Relaxed crystal structures

ErCu2Ga2 (P4/nmm), relaxed in r2SCAN:
{"group": "P4/nmm", "origin": 2, "cell": {"a": 4.041, "c": 10.091}, "sites": [["Er", "2c", 0.25, 0.25, 0.2471], ["Cu", "2a", 0.75, 0.25, 0], ["Cu", "2c", 0.25, 0.25, 0.6362], ["Ga", "2b", 0.75, 0.25, 0.5], ["Ga", "2c", 0.25, 0.25, 0.8689]]}

ErCu2Ga2 (I4/mmm), relaxed in r2SCAN:
{"group": "I4/mmm", "cell": {"a": 4.096, "c": 9.883}, "sites": [["Er", "2a", 0, 0, 0], ["Cu", "4d", 0, 0.5, 0.25], ["Ga", "4e", 0, 0, 0.3767]]}

La2Cu2Al (Immm), relaxed in r2SCAN:
{"group": "Immm", "cell": {"a": 4.325, "b": 5.64, "c": 9.19}, "sites": [["La", "4i", 0, 0, 0.3035], ["Cu", "4g", 0, 0.2539, 0], ["Al", "2b", 0, 0.5, 0.5]]}
